Relaxed structures from a DFT study of Sb on Si's site next to interstitial N in Si (Fd-3m)

They can include metastable forms, forms that only their symmetry keeps from distorting, and reference structures, such as a clean host or a free molecule. Many lattices were held, and may come from another functional. Learned potentials proposed many of the starting structures, and made any amorphous part.

A supercell with the defect (1 N, 1 Sb and 215 Si atoms), relaxed in r2SCAN:
217
Lattice="16.3327 0 0 0 0 16.3327 0 -16.3327 0" pbc="T T T"
Si 0.684 -15.651 0.688
Si 6.15 -15.652 0.697
Si 11.563 -15.652 0.695
Si 3.404 -12.923 0.685
Si 8.849 -12.931 0.685
Si 14.29 -12.924 0.695
Si 0.683 -10.201 0.682
Si 6.124 -10.208 0.68
Si 11.57 -10.211 0.686
Si 3.407 -7.493 0.669
Si 8.846 -7.486 0.68
Si 14.289 -7.51 0.695
Si 0.686 -4.777 0.686
Si 6.131 -4.768 0.669
Si 11.562 -4.766 0.686
Si 3.415 -2.048 0.686
Si 8.838 -2.044 0.682
Si 14.289 -2.046 0.688
Si 4.775 -14.286 2.028
Si 15.654 -14.291 2.047
Si 2.04 -11.563 2.042
Si 7.486 -11.568 2.04
Si 15.649 -8.875 2.047
Si 4.764 -8.848 2.04
Si 10.207 -8.847 2.04
Si 2.05 -6.143 2.034
Si 7.487 -6.125 2.04
Si 12.925 -6.136 2.029
Si 4.783 -3.41 2.034
Si 10.201 -3.4 2.041
Si 15.656 -3.411 2.038
Si 2.051 -0.684 2.037
Si 7.515 -0.677 2.05
Si 12.93 -0.681 2.047
Si 10.209 -14.289 2.054
Si 12.929 -11.569 2.055
Si 3.425 -15.653 3.379
Si 8.863 -15.654 3.426
Si 14.297 -15.659 3.407
Si 0.68 -12.925 3.402
Si 6.121 -12.929 3.398
Si 11.571 -12.933 3.415
Si 3.404 -10.21 3.405
Si 8.847 -10.209 3.401
Si 14.293 -10.223 3.425
Si 0.687 -7.522 3.38
Si 6.127 -7.489 3.4
Si 11.567 -7.484 3.399
Si 3.421 -4.782 3.382
Si 8.848 -4.765 3.404
Si 14.291 -4.787 3.378
Si 0.689 -2.05 3.392
Si 6.16 -2.048 3.381
Si 11.563 -2.041 3.402
Si 2.069 -14.286 4.727
Si 15.651 -6.174 4.713
Si 2.063 -3.422 4.728
Si 12.925 -3.429 4.726
Si 4.813 -0.679 4.714
Si 7.476 -14.289 4.756
Si 12.938 -14.299 4.771
Si 4.765 -11.569 4.764
Si 10.207 -11.567 4.764
Si 15.647 -11.59 4.792
Si 2.042 -8.857 4.768
Si 7.487 -8.848 4.762
Si 12.929 -8.838 4.758
Si 4.77 -6.131 4.763
Si 10.208 -6.126 4.764
Si 7.497 -3.402 4.768
Si 10.23 -0.675 4.793
Si 15.666 -0.692 4.756
Si 0.709 -4.847 6.034
Si 3.485 -2.069 6.034
Si 0.736 -15.656 6.076
Si 6.127 -15.654 6.123
Si 3.405 -12.934 6.122
Si 8.828 -12.928 6.108
Si 0.681 -10.22 6.136
Si 6.125 -10.208 6.123
Si 11.566 -10.191 6.11
Si 3.41 -7.496 6.124
Si 8.847 -7.487 6.123
Si 14.292 -7.488 6.124
Si 6.135 -4.772 6.124
Si 11.573 -4.766 6.122
Si 14.296 -2.098 6.074
Si 8.858 -2.043 6.136
Si 11.605 -15.652 6.16
Si 14.289 -12.966 6.159
Si 15.675 -3.521 7.352
Si 2.161 -0.702 7.354
Si 4.76 -14.296 7.487
Si 10.182 -14.279 7.468
Si 15.71 -14.324 7.473
Si 2.045 -11.58 7.494
Si 7.48 -11.565 7.486
Si 12.919 -11.545 7.469
Si 4.766 -8.85 7.486
Si 15.652 -8.85 7.487
Si 10.205 -8.841 7.486
Si 2.047 -6.135 7.474
Si 7.49 -6.127 7.486
Si 12.935 -6.119 7.488
Si 4.774 -3.408 7.473
Si 10.22 -3.406 7.495
Si 7.489 -0.68 7.487
Si 12.968 -0.74 7.472
Si 0.74 -2.101 8.543
Si 14.686 -16.044 8.691
Si 3.398 -15.678 8.835
Si 6.12 -12.93 8.845
Si 11.388 -12.752 8.777
Si 3.404 -10.211 8.848
Si 8.787 -10.149 8.845
Si 0.681 -7.486 8.844
Si 6.089 -7.451 8.844
Si 11.568 -7.481 8.845
Si 8.85 -4.766 8.848
Si 14.316 -4.758 8.835
Si 3.36 -4.721 8.836
Si 6.124 -2.043 8.844
Si 8.845 -15.647 8.85
Si 0.686 -12.948 8.859
Si 14.285 -10.207 8.85
Si 11.588 -2.047 8.858
N 15.917 -0.95 9.071
Sb 12.958 -14.317 10.018
Si 2.036 -14.32 10.215
Si 7.48 -14.289 10.208
Si 4.761 -11.572 10.212
Si 15.673 -11.553 10.204
Si 10.117 -11.477 10.232
Si 2.048 -8.84 10.204
Si 7.441 -8.802 10.209
Si 12.928 -8.84 10.208
Si 4.727 -6.087 10.194
Si 10.212 -6.122 10.212
Si 15.655 -6.124 10.206
Si 7.479 -3.408 10.204
Si 12.959 -3.396 10.216
Si 1.971 -3.332 10.168
Si 4.764 -0.682 10.206
Si 10.193 -0.699 10.204
Si 15.453 -0.483 10.679
Si 6.122 -15.653 11.57
Si 11.505 -15.709 11.63
Si 3.399 -12.945 11.567
Si 8.827 -12.92 11.574
Si 14.347 -12.865 11.629
Si 0.693 -10.196 11.569
Si 6.117 -10.202 11.569
Si 11.558 -10.187 11.574
Si 3.398 -7.471 11.563
Si 8.84 -7.477 11.569
Si 14.292 -7.483 11.569
Si 6.11 -4.759 11.563
Si 11.583 -4.761 11.568
Si 0.669 -4.741 11.556
Si 8.835 -2.054 11.568
Si 3.378 -2.029 11.556
Si 0.744 -15.585 11.736
Si 14.222 -2.104 11.737
Si 4.766 -14.293 12.936
Si 10.191 -14.279 12.942
Si 2.042 -11.571 12.928
Si 7.476 -11.56 12.937
Si 12.917 -11.551 12.942
Si 4.757 -8.838 12.924
Si 10.199 -8.835 12.937
Si 15.652 -8.845 12.928
Si 2.034 -6.107 12.917
Si 7.476 -6.118 12.924
Si 12.933 -6.127 12.937
Si 4.746 -3.394 12.916
Si 10.21 -3.403 12.928
Si 7.485 -0.68 12.928
Si 15.658 -14.245 13.015
Si 15.658 -3.446 12.994
Si 2.086 -0.686 12.997
Si 12.882 -0.689 13.018
Si 3.435 -15.649 14.335
Si 8.836 -15.649 14.298
Si 14.281 -15.644 14.326
Si 0.688 -12.891 14.34
Si 6.12 -12.926 14.296
Si 11.568 -12.929 14.298
Si 3.401 -10.205 14.285
Si 8.844 -10.206 14.295
Si 14.287 -10.197 14.298
Si 0.679 -7.479 14.284
Si 6.123 -7.485 14.287
Si 11.564 -7.481 14.296
Si 3.4 -4.762 14.286
Si 8.843 -4.763 14.284
Si 14.288 -4.796 14.333
Si 11.528 -2.051 14.342
Si 0.686 -2.048 14.32
Si 6.117 -2.04 14.284
Si 2.04 -8.844 15.641
Si 4.764 -6.124 15.644
Si 7.483 -3.4 15.641
Si 2.048 -14.284 15.667
Si 7.484 -14.286 15.655
Si 12.921 -14.282 15.674
Si 4.759 -11.563 15.651
Si 10.206 -11.567 15.656
Si 15.645 -11.547 15.675
Si 7.483 -8.844 15.652
Si 12.924 -8.845 15.655
Si 15.653 -6.151 15.677
Si 10.202 -6.119 15.651
Si 2.05 -3.41 15.665
Si 12.924 -3.41 15.668
Si 4.791 -0.681 15.679
Si 10.186 -0.673 15.676
Si 15.653 -0.68 15.667
